Relaxed point defects in Zn3BeTe4 (P-43m)

Each is one defect in a periodic cell, named by the atoms that it adds and removes. Nearby atoms may have rearranged, and its site needn't be the most stable one. Unless it was free, the lattice is the bulk crystal's, which may come from another functional.

One Te vacancy (Be6Te23Zn18, charge +2), relaxed in r2SCAN+rVV10:
47
Lattice="-5.9722 -5.9722 5.9722 -5.9722 5.9722 5.9722 -5.9722 0 -11.9444" pbc="T T T"
Te -7.42 1.382 -7.418
Zn -8.62 -2.641 -6.284
Be -11.941 0.023 -5.964
Zn -8.987 2.954 -5.972
Be -5.931 0.048 -5.946
Te -7.339 -1.383 -4.493
Te -10.505 1.408 -4.546
Te -4.529 1.447 -4.533
Zn -8.941 0.041 -2.984
Zn -3.013 -0.035 -3.009
Zn -11.926 2.944 -3.02
Zn -12.25 -2.652 -2.645
Te -10.453 -1.376 -1.378
Te -4.539 -1.431 -1.422
Te -13.369 1.394 -1.429
Te -7.399 1.445 -1.43
Te -10.556 4.542 -1.441
Be -5.981 -0.007 -0.012
Zn -8.944 2.994 0.002
Zn -8.952 -2.981 0.056
Be -11.896 0.05 0.051
Te -13.368 -1.439 1.383
Te -7.389 -1.425 1.437
Te -4.568 1.428 1.412
Te -7.402 4.548 1.426
Te -10.47 1.441 1.453
Zn -5.967 -3.021 2.932
Zn -3.047 0.002 2.942
Zn -11.929 -2.99 2.998
Zn -8.936 -0.021 3
Zn -11.882 2.973 2.985
Zn -6.001 2.959 2.96
Zn -14.602 -0.303 3.303
Te -7.424 -4.529 4.512
Te -10.511 -1.426 4.54
Te -4.59 -1.445 4.533
Te -7.397 1.422 4.547
Te -4.528 4.522 4.514
Te -13.335 1.486 4.584
Be -6.34 5.61 5.611
Zn -8.983 2.947 5.949
Zn -9.005 -3.011 5.964
Be -11.928 -0.01 5.986
Te -7.41 -1.445 7.363
Te -10.51 1.414 7.394
Te -7.431 4.507 7.42
Zn -8.974 0.015 8.923

One Te vacancy (Be6Te23Zn18, charge -2), loosely relaxed in r2SCAN+rVV10:
47
Lattice="-5.9722 -5.9722 5.9722 -5.9722 5.9722 5.9722 -5.9722 0 -11.9444" pbc="T T T"
Zn -8.999 -0.094 -8.717
Te -7.333 1.507 -7.541
Te -10.462 -1.645 -7.112
Be -6.022 0.06 -6.085
Zn -8.913 2.977 -6.025
Be -11.961 -0.078 -5.873
Zn -8.899 -3.442 -5.302
Te -4.605 1.502 -4.577
Zn -11.306 -4.506 -4.478
Te -7.37 -1.369 -4.532
Te -10.506 1.467 -4.519
Te -13.238 -1.564 -4.411
Zn -5.954 -2.906 -2.952
Zn -3.077 0.066 -3.034
Zn -14.836 -0.087 -2.94
Zn -8.98 -0.008 -2.922
Zn -11.933 3.051 -2.941
Te -10.447 4.8 -1.643
Te -10.564 -1.482 -1.504
Te -4.535 -1.376 -1.377
Te -13.373 1.47 -1.354
Te -7.404 1.493 -1.41
Te -16.56 -1.344 -1.325
Be -11.863 -0.014 -0.055
Zn -9.029 3.14 -0.121
Zn -8.982 -2.874 -0.018
Be -0.29 -0.001 0.048
Be -5.977 0.07 0.07
Te -13.412 -1.314 1.415
Te -10.501 1.52 1.405
Te -7.451 4.569 1.445
Te -1.588 -1.499 1.487
Te -7.374 -1.409 1.495
Te -4.53 1.43 1.553
Zn -14.883 0.711 2.484
Zn -11.989 -2.894 2.977
Zn -8.966 0.062 2.987
Zn -5.988 3.033 3.05
Zn -5.938 -2.975 3.097
Te -7.537 -4.511 4.519
Te -10.521 -1.386 4.574
Te -7.391 1.416 4.599
Te -13.358 1.503 4.574
Be -11.979 0.032 6.001
Zn -9.035 2.915 6.004
Zn -8.944 -2.905 6.084
Te -10.529 1.379 7.488

One Te vacancy (Be6Te23Zn18, charge +1, atomic moments summing to 0.3 μB), loosely relaxed in r2SCAN+rVV10:
47
Lattice="-5.9722 -5.9722 5.9722 -5.9722 5.9722 5.9722 -5.9722 0 -11.9444" pbc="T T T"
Te -10.537 -1.463 -7.364
Te -7.37 1.433 -7.442
Te -10.494 4.523 -7.405
Zn -8.791 -2.828 -6.057
Be -5.965 0.034 -5.972
Zn -8.934 2.965 -5.959
Be -11.95 -0.004 -5.94
Te -13.315 -1.506 -4.527
Te -7.36 -1.396 -4.493
Te -10.502 1.419 -4.536
Te -4.554 1.468 -4.545
Zn -11.809 -3.014 -2.974
Zn -14.901 -0.03 -3.013
Zn -8.947 0.025 -2.958
Zn -3.026 -0.001 -3.012
Zn -11.919 2.966 -2.978
Te -10.532 4.592 -1.462
Te -10.484 -1.412 -1.404
Te -4.54 -1.426 -1.425
Te -13.384 1.408 -1.412
Te -7.393 1.451 -1.423
Zn -8.937 -2.965 0.026
Be -11.93 0.012 0.025
Be -5.976 -0.002 0.003
Zn -8.964 3.016 -0.029
Te -13.427 -1.367 1.431
Te -10.493 1.447 1.427
Te -4.553 1.423 1.441
Te -7.416 4.551 1.427
Te -7.377 -1.432 1.457
Zn -5.941 -3.018 2.972
Zn -11.975 -2.95 2.983
Zn -8.944 0.008 2.989
Zn -3.017 0.001 3.003
Zn -14.925 0.069 3.029
Zn -11.912 2.969 3
Zn -5.996 2.976 2.972
Te -7.425 -4.529 4.531
Te -10.509 -1.423 4.536
Te -7.389 1.421 4.557
Te -13.362 1.455 4.567
Be -6.292 5.656 5.673
Zn -8.989 -2.986 5.991
Be -11.939 -0.013 5.977
Zn -8.984 2.952 5.953
Te -10.497 1.398 7.408
Te -7.433 4.508 7.43

One Te vacancy (Be6Te23Zn18, charge -1, atomic moments summing to 0.5 μB), relaxed in r2SCAN+rVV10:
47
Lattice="-5.9722 -5.9722 5.9722 -5.9722 5.9722 5.9722 -5.9722 0 -11.9444" pbc="T T T"
Zn -8.967 -0.053 -8.748
Te -7.291 1.51 -7.546
Te -10.472 -1.598 -7.178
Be -6.028 0.052 -6.059
Zn -8.893 2.968 -6.016
Be -11.96 -0.068 -5.876
Zn -9.001 -3.291 -5.505
Te -4.604 1.502 -4.571
Te -7.409 -1.399 -4.521
Te -10.493 1.451 -4.526
Te -13.218 -1.603 -4.433
Zn -11.287 -4.261 -4.332
Zn -5.956 -2.918 -2.958
Zn -3.077 0.056 -3.019
Zn -14.834 -0.102 -2.949
Zn -8.998 -0.021 -2.902
Zn -11.922 3.018 -2.948
Te -10.468 4.744 -1.589
Te -10.594 -1.489 -1.498
Te -7.425 -4.464 -1.426
Te -4.537 -1.385 -1.378
Te -13.401 1.464 -1.351
Te -7.403 1.468 -1.413
Te -16.534 -1.357 -1.326
Zn -8.993 3.094 -0.089
Zn -8.993 -2.862 -0.018
Be -11.883 -0.007 -0.047
Be -0.221 -0.003 0.013
Be -5.974 0.059 0.069
Te -13.428 -1.304 1.418
Te -10.505 1.507 1.414
Te -7.443 4.581 1.446
Te -7.371 -1.417 1.491
Te -1.512 -1.45 1.493
Te -4.53 1.432 1.55
Zn -15.006 0.502 2.645
Zn -12 -2.906 2.987
Zn -8.963 0.051 2.989
Zn -5.998 3.029 3.046
Zn -5.927 -2.993 3.06
Te -7.494 -4.508 4.541
Te -10.528 -1.387 4.565
Te -7.39 1.413 4.6
Be -11.978 0.035 5.982
Zn -8.993 2.957 6
Zn -8.967 -2.914 6.067
Te -10.494 1.381 7.46

One Te vacancy (Be6Te23Zn18, charge -3, atomic moments summing to 0.5 μB), relaxed in r2SCAN+rVV10:
47
Lattice="-5.9722 -5.9722 5.9722 -5.9722 5.9722 5.9722 -5.9722 0 -11.9444" pbc="T T T"
Zn -8.984 0.006 -8.784
Te -7.304 1.524 -7.522
Te -10.557 4.572 -7.357
Te -10.474 -1.489 -7.231
Be -6.054 0.05 -6.042
Zn -8.886 2.955 -6.017
Be -11.979 -0.031 -5.904
Zn -8.992 -3.32 -5.399
Zn -10.842 -4.766 -4.761
Te -4.616 1.507 -4.565
Te -7.387 -1.368 -4.505
Te -10.514 1.479 -4.519
Te -13.24 -1.52 -4.43
Zn -14.823 -0.062 -2.952
Zn -3.079 0.072 -3.03
Zn -5.979 -2.921 -2.938
Zn -9.006 -0.009 -2.914
Zn -11.95 3.044 -2.932
Te -10.593 -1.476 -1.493
Te -10.476 4.694 -1.504
Te -7.391 -4.467 -1.352
Te -4.542 -1.384 -1.377
Te -13.38 1.482 -1.35
Te -7.431 1.495 -1.396
Zn -9.005 -2.854 -0.008
Be -11.905 -0.025 -0.042
Be -0.219 -0.018 -0.002
Be -5.988 0.068 0.043
Zn -9.063 3.072 -0.031
Te -13.435 -1.318 1.449
Te -1.555 -1.46 1.474
Te -7.394 -1.385 1.493
Te -4.525 1.45 1.472
Te -10.535 1.468 1.46
Te -7.451 4.555 1.461
Zn -14.997 0.6 2.692
Zn -12.014 -2.893 2.979
Zn -8.976 0.05 3.028
Zn -5.959 3.003 3.015
Zn -5.95 -2.938 3.105
Te -7.52 -4.521 4.514
Te -10.543 -1.39 4.589
Te -7.413 1.454 4.587
Be -11.982 0.04 6.031
Zn -9.027 2.945 6.043
Zn -8.913 -2.884 6.061
Te -10.541 1.4 7.505

One Zn vacancy (Be6Te24Zn17, charge -2), relaxed in r2SCAN+rVV10:
47
Lattice="-5.9722 -5.9722 5.9722 -5.9722 5.9722 5.9722 -5.9722 0 -11.9444" pbc="T T T"
Te -7.392 -1.421 -10.518
Zn -8.893 0.037 -8.877
Te -7.28 1.493 -7.484
Te -10.5 -1.429 -7.399
Be -6.058 0.013 -5.994
Zn -8.886 2.887 -6.024
Zn -9.026 -3.086 -5.93
Te -10.634 -4.477 -4.465
Te -13.251 -1.499 -4.479
Te -7.454 -1.441 -4.539
Te -10.509 1.432 -4.549
Te -4.549 1.423 -4.55
Zn -14.845 -0.058 -3.057
Zn -6.008 -2.981 -2.996
Zn -2.987 0.018 -2.99
Zn -11.94 2.978 -2.988
Zn -5.987 2.983 -3.003
Zn -9.041 -0.055 -2.923
Te -10.631 -1.494 -1.496
Te -16.433 -1.44 -1.436
Te -4.547 -1.43 -1.431
Te -13.375 1.431 -1.432
Te -7.412 1.425 -1.428
Te -10.522 4.551 -1.428
Zn -9.032 -2.913 -0.058
Be -17.832 0.016 0.018
Be -11.901 -0.031 -0.032
Be -5.964 0.02 0.016
Zn -8.972 2.999 -0.014
Te -13.386 -1.43 1.425
Te -7.405 -1.433 1.429
Te -10.519 1.443 1.433
Te -4.503 1.436 1.432
Te -7.396 4.543 1.427
Zn -14.996 0.036 2.899
Zn -5.954 -2.987 2.999
Zn -8.957 0.016 2.984
Zn -5.931 2.997 2.989
Te -7.394 -4.549 4.544
Te -10.51 -1.434 4.54
Te -13.412 1.435 4.535
Te -7.392 1.446 4.532
Zn -8.88 -2.914 6.025
Be -11.952 0.02 5.953
Be -6.017 -0.03 6.001
Zn -8.941 2.998 5.98
Te -10.502 1.425 7.398

One interstitial Te atom (Be6Te25Zn18, charge -2), relaxed in r2SCAN+rVV10:
49
Lattice="-5.9722 -5.9722 5.9722 -5.9722 5.9722 5.9722 -5.9722 0 -11.9444" pbc="T T T"
Zn -8.914 -0.02 -8.914
Te -7.354 1.643 -7.606
Te -10.501 -1.405 -7.318
Be -5.812 0.423 -6.196
Zn -8.923 2.993 -5.975
Zn -9.021 -3.033 -5.868
Be -11.95 0.04 -5.915
Te -10.99 -4.911 -4.963
Te -7.116 -0.93 -4.854
Te -13.314 -1.412 -4.51
Te -10.504 1.482 -4.516
Te -8.671 -3.376 -3.37
Zn -11.653 -3.008 -3.197
Zn -8.826 -0.005 -3.081
Zn -3.2 -0.028 -3.102
Zn -6.174 -2.936 -3.003
Zn -11.933 3.058 -2.969
Zn -14.824 -0.036 -2.833
Te -10.463 4.681 -1.498
Te -4.679 -1.445 -1.44
Te -10.489 -1.272 -1.351
Te -7.414 1.483 -1.396
Te -13.336 1.501 -1.349
Zn -8.74 -2.953 -0.069
Be -5.987 0.047 0.03
Zn -9.02 3.044 -0.011
Be -11.912 0.091 0.072
Te -10.444 -4.312 1.372
Te -13.355 -1.39 1.432
Te -4.497 1.395 1.441
Te -7.372 -1.351 1.508
Te -10.552 1.518 1.514
Te -7.462 4.383 1.608
Zn -14.954 0.089 2.854
Zn -11.947 -2.936 3.034
Zn -9.03 0.011 3.041
Zn -5.976 2.812 3.034
Zn -5.987 -2.971 3.075
Te -7.595 -4.603 4.393
Te -4.592 4.436 4.499
Te -7.462 1.394 4.615
Te -10.493 -1.46 4.669
Te -13.078 1.153 5.021
Be -6.378 5.697 5.714
Zn -8.883 -3.006 6.007
Zn -9.177 2.873 5.967
Be -11.829 -0.21 6.39
Te -7.597 4.379 7.372
Te -10.463 1.356 7.637

One interstitial Te atom (Be6Te25Zn18, charge -1, atomic moments summing to 0.6 μB), loosely relaxed in r2SCAN+rVV10:
49
Lattice="-5.9722 -5.9722 5.9722 -5.9722 5.9722 5.9722 -5.9722 0 -11.9444" pbc="T T T"
Zn -8.957 -0.032 -8.93
Te -7.444 1.58 -7.524
Te -10.51 -1.434 -7.339
Be -5.836 0.343 -6.228
Zn -9.258 -3.366 -6.132
Be -11.966 0.009 -5.933
Zn -8.962 3.021 -5.94
Te -10.947 -4.842 -4.73
Te -10.547 1.482 -4.536
Te -6.872 -0.621 -4.376
Te -8.271 -3.119 -3.814
Zn -11.869 -2.971 -3.104
Zn -3.169 0.006 -3.049
Zn -8.923 0.154 -2.984
Zn -11.938 3.059 -2.964
Zn -14.89 -0.064 -2.941
Te -10.485 -1.378 -1.455
Te -13.333 1.4 -1.462
Te -10.47 4.667 -1.505
Te -4.618 -1.477 -1.405
Te -7.431 1.562 -1.31
Zn -8.777 -2.866 -0.06
Be -11.932 -0.02 0.008
Be -5.981 0.049 0.02
Zn -9.044 3.099 0.045
Te -10.418 -4.3 1.354
Te -13.39 -1.379 1.446
Te -10.495 1.4 1.441
Te -7.329 -1.375 1.483
Te -4.522 1.41 1.456
Te -7.467 4.439 1.617
Zn -14.882 0.256 2.895
Zn -11.974 -2.951 3.009
Zn -5.977 -3.002 3.044
Zn -8.974 -0.032 3.017
Zn -5.991 2.862 3.046
Zn -11.905 2.648 3.235
Te -7.536 -4.589 4.457
Te -4.594 4.48 4.525
Te -10.516 -1.453 4.615
Te -7.452 1.389 4.599
Te -13.267 1.16 4.943
Be -6.295 5.749 5.817
Zn -8.948 -3.025 5.976
Zn -9.106 2.893 5.99
Be -11.892 -0.203 6.277
Te -7.406 -1.437 7.373
Te -7.565 4.408 7.404
Te -10.514 1.357 7.539

One interstitial Te atom (Be6Te25Zn18, charge -3, atomic moments summing to 0.5 μB), loosely relaxed in r2SCAN+rVV10:
49
Lattice="-5.9722 -5.9722 5.9722 -5.9722 5.9722 5.9722 -5.9722 0 -11.9444" pbc="T T T"
Zn -8.915 -0.026 -8.933
Te -7.335 1.602 -7.599
Te -10.524 -1.406 -7.347
Be -5.856 0.313 -6.159
Zn -8.883 2.989 -5.981
Be -11.944 0.045 -5.943
Zn -9.085 -2.938 -5.7
Te -10.981 -4.898 -4.996
Te -7.206 -0.987 -4.773
Te -13.274 -1.412 -4.497
Te -10.51 1.494 -4.526
Zn -11.622 -2.909 -3.065
Zn -3.162 -0.037 -3.143
Te -8.938 -3.273 -3.024
Zn -8.934 -0.002 -2.985
Zn -6.275 -2.943 -2.915
Zn -11.973 3.021 -2.943
Zn -14.774 -0.02 -2.818
Te -4.656 -1.427 -1.463
Te -10.482 4.639 -1.483
Te -7.381 1.494 -1.433
Te -13.448 1.605 -1.276
Te -10.642 -1.026 -1.188
Zn -8.752 -3.005 -0.269
Be -5.972 0.034 -0.004
Zn -8.993 3.013 -0.01
Be -12.02 0.275 0.181
Te -10.42 -4.343 1.3
Te -7.384 -1.412 1.407
Te -4.482 1.385 1.406
Te -13.398 -1.343 1.476
Te -10.554 1.608 1.594
Te -7.4 4.387 1.557
Zn -15.107 0.129 2.798
Zn -5.969 -2.992 3.005
Zn -11.898 -2.933 2.979
Zn -9.004 -0.02 2.966
Zn -5.972 2.785 2.996
Te -7.527 -4.648 4.357
Te -4.54 4.381 4.442
Te -10.366 -1.553 4.628
Te -7.464 1.383 4.581
Te -12.975 1.026 4.938
Be -6.266 5.648 5.654
Zn -9.157 2.893 5.935
Zn -8.768 -3.074 6.016
Be -11.694 -0.275 6.306
Te -7.554 4.387 7.348
Te -10.408 1.336 7.598

Te in place of one Zn atom (Be6Te25Zn17, charge +1, atomic moments summing to 0.6 μB), loosely relaxed in r2SCAN+rVV10:
48
Lattice="-5.9722 -5.9722 5.9722 -5.9722 5.9722 5.9722 -5.9722 0 -11.9444" pbc="T T T"
Te -7.576 1.138 -7.104
Zn -8.904 -2.898 -6.022
Zn -8.979 3.059 -5.908
Be -5.906 -0.108 -5.816
Te -10.286 -4.807 -4.763
Te -13.355 4.541 -4.552
Te -4.516 1.43 -4.515
Te -10.501 1.458 -4.522
Te -7.404 -1.484 -4.44
Te -12.203 -3.345 -3.23
Zn -8.935 0.04 -2.962
Zn -2.966 -0.008 -2.969
Zn -11.941 2.999 -2.982
Zn -5.944 2.967 -2.971
Te -4.536 -1.402 -1.414
Te -13.366 1.45 -1.432
Te -7.383 1.456 -1.407
Te -10.518 4.524 -1.403
Te -10.469 -1.284 -1.31
Zn -8.967 -2.955 0.023
Be -5.958 0.018 0.01
Zn -8.934 3.003 0.019
Be -11.94 0.087 0.064
Te -13.315 -1.438 1.438
Te -7.399 -1.4 1.442
Te -4.492 1.45 1.411
Te -7.391 4.568 1.425
Te -10.501 1.486 1.47
Zn -3.039 -0.077 2.945
Zn -5.974 2.973 2.908
Zn -6.009 -2.995 2.968
Zn -8.951 0.021 2.989
Zn -14.84 -0.104 3.074
Zn -11.922 2.963 3.074
Te -10.532 -1.395 4.515
Te -4.589 -1.447 4.534
Te -7.401 1.498 4.5
Te -4.516 4.494 4.468
Te -7.392 -4.536 4.551
Te -13.395 1.442 4.577
Zn -8.967 -2.942 5.92
Be -5.922 0.132 5.883
Be -5.987 5.883 5.867
Be -11.945 0.015 5.977
Zn -8.961 3.011 5.963
Te -7.515 -1.147 7.193
Te -10.529 1.474 7.387
Zn -9.001 0.084 8.969

Zn in place of one Te atom (Be6Te23Zn19, charge +2), loosely relaxed in r2SCAN+rVV10:
48
Lattice="-5.9722 -5.9722 5.9722 -5.9722 5.9722 5.9722 -5.9722 0 -11.9444" pbc="T T T"
Te -7.42 1.396 -7.408
Zn -8.644 -2.673 -6.251
Be -11.94 0.017 -5.951
Zn -8.986 2.99 -5.966
Be -5.941 0.051 -5.944
Te -7.343 -1.385 -4.493
Te -10.495 1.416 -4.544
Te -4.529 1.466 -4.54
Zn -10.984 -4.982 -4.314
Zn -8.945 0.031 -2.971
Zn -3.022 -0.017 -2.997
Zn -11.933 2.948 -3.018
Zn -12.104 -2.812 -2.793
Te -10.468 -1.41 -1.405
Te -4.55 -1.424 -1.422
Te -13.379 1.391 -1.441
Te -7.397 1.446 -1.428
Te -10.563 4.549 -1.441
Zn -8.935 -2.966 0.039
Be -11.913 0.035 0.023
Be -5.98 0.004 0.005
Zn -8.931 3 0.002
Te -13.383 -1.413 1.395
Te -7.381 -1.426 1.448
Te -10.484 1.442 1.427
Te -4.558 1.432 1.438
Te -7.407 4.563 1.434
Te -1.471 -1.461 1.454
Zn -5.974 -3.042 2.948
Zn -11.94 -2.979 3
Zn -8.939 -0.002 2.99
Zn -3.048 -0.012 2.983
Zn -11.894 2.964 2.988
Zn -6.007 2.971 2.973
Zn -14.747 -0.169 3.181
Te -7.426 -4.53 4.543
Te -10.513 -1.415 4.535
Te -4.547 4.537 4.543
Te -4.6 -1.465 4.553
Te -7.391 1.423 4.555
Te -13.359 1.471 4.565
Be -6.223 5.748 5.762
Zn -8.992 2.948 5.931
Zn -9.009 -2.996 5.969
Be -11.935 -0.009 5.979
Te -7.396 -1.461 7.374
Te -10.503 1.405 7.396
Zn -8.977 -0.025 8.935

Zn in place of one Te atom (Be6Te23Zn19, charge -2), relaxed in r2SCAN+rVV10:
48
Lattice="-5.9722 -5.9722 5.9722 -5.9722 5.9722 5.9722 -5.9722 0 -11.9444" pbc="T T T"
Zn -8.989 -0.106 -8.864
Te -7.503 1.424 -7.325
Te -10.398 -1.619 -7.218
Be -6.01 -0.026 -6.014
Be -11.903 -0.118 -5.93
Zn -8.962 3.072 -5.908
Zn -8.784 -3.562 -5.542
Zn -10.949 -4.606 -4.948
Te -4.617 1.49 -4.593
Te -13.211 -1.622 -4.455
Te -7.361 -1.461 -4.548
Te -10.495 1.422 -4.534
Zn -9.245 -4.753 -3.251
Zn -3.078 0.015 -3.104
Zn -5.925 -2.952 -2.964
Zn -14.832 -0.114 -3.014
Zn -8.942 -0.053 -2.987
Zn -11.863 3.061 -2.988
Zn -11.519 -3.535 -2.805
Te -10.455 4.754 -1.578
Te -13.277 1.414 -1.515
Te -7.408 1.461 -1.454
Te -10.496 -1.445 -1.39
Te -4.498 -1.417 -1.413
Be -0.181 -0.011 -0.186
Zn -9.049 3.076 -0.129
Zn -8.906 -2.929 0.047
Be -11.948 -0.029 -0.009
Be -5.959 0.035 -0.013
Te -1.454 -1.436 1.411
Te -4.508 1.39 1.449
Te -10.496 1.46 1.406
Te -7.432 4.503 1.409
Te -7.337 -1.395 1.479
Te -13.507 -1.226 1.489
Zn -12.042 -2.875 2.909
Zn -8.958 0.026 2.992
Zn -5.959 2.941 2.973
Zn -5.895 -2.97 3.051
Te -7.521 -4.535 4.397
Te -10.512 -1.437 4.549
Te -4.582 4.537 4.507
Te -7.364 1.378 4.58
Te -13.333 1.494 4.581
Zn -8.908 -2.978 6
Be -11.954 -0.022 5.983
Zn -8.948 2.936 6.009
Te -10.494 1.377 7.432

Zn in place of one Te atom (Be6Te23Zn19, charge -4), relaxed in r2SCAN+rVV10:
48
Lattice="-5.9722 -5.9722 5.9722 -5.9722 5.9722 5.9722 -5.9722 0 -11.9444" pbc="T T T"
Zn -8.9 0.019 -8.9
Te -7.29 1.516 -7.49
Te -10.439 -1.4 -7.359
Be -6.007 -0.015 -6.051
Zn -8.863 2.937 -5.986
Zn -9.273 -3.191 -5.337
Zn -10.786 -4.921 -4.931
Te -4.538 1.437 -4.608
Te -13.283 -1.433 -4.481
Te -7.394 -1.375 -4.529
Te -10.499 1.448 -4.548
Zn -11.204 -3.275 -3.313
Zn -6.019 -2.948 -2.968
Zn -8.956 0.02 -2.954
Zn -3.002 0.042 -3.04
Zn -14.833 -0.003 -2.941
Zn -11.95 2.904 -2.907
Te -10.487 4.571 -1.472
Te -10.529 -1.373 -1.398
Te -4.527 -1.422 -1.432
Te -7.377 1.481 -1.418
Te -13.448 1.507 -1.312
Zn -8.934 -2.914 -0.017
Be -12.021 -0.012 0.012
Be -5.949 0.03 -0.018
Zn -9.062 2.989 -0.029
Te -4.481 1.413 1.381
Te -7.424 4.5 1.419
Te -13.454 -1.366 1.502
Te -7.365 -1.387 1.458
Te -10.55 1.427 1.474
Zn -15.25 0.627 2.77
Zn -11.957 -2.947 2.884
Zn -5.924 2.935 2.93
Zn -8.96 0.026 3.009
Zn -5.908 -2.935 3.063
Te -7.428 -4.558 4.495
Te -7.41 1.462 4.545
Te -4.528 4.449 4.475
Te -10.505 -1.438 4.552
Te -13.359 1.441 4.582
Be -6.079 5.796 5.838
Zn -8.86 -2.924 6.011
Be -11.958 0.009 5.994
Be -5.969 -0.012 5.963
Zn -9.004 2.959 6.042
Te -7.431 4.469 7.411
Te -10.54 1.391 7.461

Zn in place of one Te atom (Be6Te23Zn19, charge -3, atomic moments summing to 0.5 μB), relaxed in r2SCAN+rVV10:
48
Lattice="-5.9722 -5.9722 5.9722 -5.9722 5.9722 5.9722 -5.9722 0 -11.9444" pbc="T T T"
Zn -8.975 -0.036 -8.897
Te -7.439 1.447 -7.367
Te -10.407 -1.522 -7.29
Be -11.911 -0.082 -5.952
Be -6.004 -0.036 -6.02
Zn -8.92 3.025 -5.912
Zn -8.92 -3.465 -5.506
Zn -10.974 -4.581 -4.994
Te -4.585 1.459 -4.594
Te -13.243 -1.538 -4.459
Te -7.367 -1.445 -4.539
Te -10.498 1.426 -4.526
Zn -9.309 -4.936 -3.318
Zn -3.04 0.029 -3.072
Zn -14.834 -0.054 -3
Zn -8.945 -0.05 -2.978
Zn -11.466 -3.459 -2.941
Zn -5.975 -2.971 -2.943
Zn -11.88 3.023 -2.946
Te -10.452 4.689 -1.533
Te -10.509 -1.426 -1.388
Te -4.51 -1.423 -1.422
Te -13.313 1.437 -1.447
Te -7.401 1.461 -1.445
Zn -9.055 3.043 -0.088
Zn -8.915 -2.938 0.017
Be -11.965 -0.033 0.009
Be -5.957 0.028 -0.016
Te -10.513 1.448 1.439
Te -4.501 1.418 1.401
Te -7.424 4.499 1.42
Te -7.347 -1.402 1.469
Te -13.482 -1.281 1.508
Zn -12.002 -2.908 2.901
Zn -8.952 0.024 2.999
Zn -5.932 2.945 2.97
Zn -5.899 -2.963 3.06
Te -7.471 -4.56 4.446
Te -10.503 -1.435 4.55
Te -4.542 4.504 4.505
Te -13.362 1.444 4.577
Te -7.377 1.41 4.568
Be -6.099 5.882 5.835
Zn -8.873 -2.948 5.99
Be -11.954 -0.007 5.988
Zn -8.965 2.946 6.02
Te -10.516 1.386 7.435
Te -7.43 4.508 7.402

Be in place of one Te atom (Be7Te23Zn18, charge +2), relaxed in r2SCAN+rVV10:
48
Lattice="-5.9722 -5.9722 5.9722 -5.9722 5.9722 5.9722 -5.9722 0 -11.9444" pbc="T T T"
Te -7.526 1.364 -7.388
Te -10.478 -1.692 -7.159
Be -5.838 0.088 -6.171
Be -11.939 -0.08 -5.969
Zn -9.05 2.987 -5.921
Zn -9.076 -3.501 -5.514
Te -7.392 -1.486 -4.585
Te -4.61 1.448 -4.571
Te -10.591 1.412 -4.517
Be -8.642 -3.15 -3.194
Zn -8.918 0.064 -3.073
Zn -3.058 -0.012 -3.048
Zn -6.061 3.026 -3.013
Zn -11.963 3.02 -2.939
Zn -12.305 -2.765 -2.718
Te -10.428 4.764 -1.72
Te -10.389 -1.534 -1.527
Te -7.419 1.426 -1.455
Te -4.527 -1.443 -1.43
Te -13.415 1.429 -1.392
Zn -9.005 3.098 -0.179
Be -11.954 0.009 -0.039
Be -5.999 -0.03 -0.014
Zn -8.902 -3.039 0.086
Te -10.48 1.459 1.317
Te -13.43 -1.359 1.368
Te -7.459 4.535 1.382
Te -1.524 -1.486 1.464
Te -7.391 -1.446 1.454
Te -4.592 1.341 1.479
Zn -15.033 0.496 2.436
Zn -8.97 0.021 2.945
Zn -6.05 2.942 2.943
Zn -5.961 -2.993 3.035
Zn -11.826 2.985 2.962
Zn -3.133 -0.17 3.079
Te -7.485 -4.552 4.508
Te -10.521 -1.457 4.499
Te -13.382 1.44 4.469
Te -7.403 1.373 4.546
Te -4.594 4.52 4.513
Be -6.406 5.597 5.632
Zn -9.055 -3.069 5.996
Be -11.864 -0.122 6.029
Zn -8.991 2.903 5.951
Te -7.483 -1.462 7.376
Te -10.565 1.416 7.405
Zn -8.992 0.026 8.956

Be in place of one Te atom (Be7Te23Zn18, charge -2), loosely relaxed in r2SCAN+rVV10:
48
Lattice="-5.9722 -5.9722 5.9722 -5.9722 5.9722 5.9722 -5.9722 0 -11.9444" pbc="T T T"
Zn -8.994 -0.105 -8.861
Te -7.496 1.416 -7.316
Te -10.415 -1.624 -7.232
Be -6.024 -0.052 -5.991
Be -11.903 -0.115 -5.93
Zn -8.968 3.083 -5.92
Zn -8.909 -3.645 -5.634
Be -10.804 -4.54 -4.81
Te -7.412 -1.524 -4.579
Te -4.622 1.468 -4.569
Te -13.227 -1.62 -4.464
Te -10.501 1.431 -4.529
Zn -9.239 -4.883 -3.254
Zn -3.045 0.032 -3.063
Zn -5.929 -2.949 -2.978
Zn -14.839 -0.117 -3.016
Zn -8.952 -0.085 -3.006
Zn -11.887 3.089 -2.997
Zn -11.601 -3.605 -2.932
Te -10.453 4.755 -1.572
Te -13.272 1.406 -1.52
Te -7.422 1.447 -1.469
Te -10.522 -1.506 -1.436
Te -4.5 -1.415 -1.416
Zn -9.027 3.08 -0.122
Zn -8.936 -2.952 0.037
Be -11.934 -0.05 -0.032
Be -5.967 0.036 -0.014
Te -1.428 -1.377 1.408
Te -10.489 1.452 1.395
Te -7.423 4.518 1.417
Te -7.357 -1.406 1.458
Te -13.499 -1.23 1.485
Te -4.522 1.403 1.456
Zn -12.039 -2.879 2.919
Zn -5.913 -2.972 3.031
Zn -8.951 0.026 2.991
Zn -5.95 2.974 3.003
Te -7.482 -4.523 4.442
Te -10.517 -1.429 4.547
Te -7.363 1.385 4.582
Te -13.339 1.493 4.569
Be -6.012 -5.799 5.918
Zn -8.923 -2.973 5.991
Be -11.951 -0.011 5.98
Zn -8.917 2.975 6.016
Te -10.482 1.394 7.42
Te -10.555 -1.386 10.513
